Relaxed structures from a DFT study of gaseous ScCp; name: (cyclopentadienyl)scandium

They can include metastable forms and fragments. An ion may have rearranged or come apart. Learned potentials proposed many of the starting structures.

The neutral form of ScCp (5 C, 5 H and 1 Sc atoms, triplet), relaxed in ωB97X-D3(BJ):
11
pbc="F F F"
Sc -0.354 -1.834 0.506
C -0.449 -0.028 -1.132
C -1.153 0.38 0.029
C -0.212 0.51 1.084
C 1.065 0.185 0.568
C 0.917 -0.145 -0.795
H -0.879 -0.208 -2.108
H -2.212 0.588 0.091
H -0.427 0.825 2.095
H 1.993 0.18 1.124
H 1.711 -0.454 -1.462

The cation of ScCp (5 C, 5 H and 1 Sc atoms, charge +1, doublet), relaxed in ωB97X-D3(BJ):
11
pbc="F F F"
Sc -0.319 -1.756 0.513
C -0.449 -0.034 -1.135
C -1.158 0.372 0.024
C -0.223 0.492 1.09
C 1.061 0.155 0.579
C 0.915 -0.166 -0.792
H -0.876 -0.203 -2.115
H -2.216 0.595 0.076
H -0.439 0.832 2.093
H 1.991 0.172 1.131
H 1.712 -0.46 -1.463

The anion of ScCp (5 C, 5 H and 1 Sc atoms, charge -1, doublet), relaxed in ωB97X-D3(BJ):
11
pbc="F F F"
Sc 1.466 -0.873 1.045
C 0.529 0.184 -1.089
C -0.306 -0.903 -0.765
C -0.937 -0.619 0.469
C -0.485 0.652 0.905
C 0.423 1.144 -0.062
H 1.178 0.249 -1.952
H -0.417 -1.811 -1.342
H -1.637 -1.259 0.987
H -0.78 1.156 1.815
H 0.964 2.079 -0.01
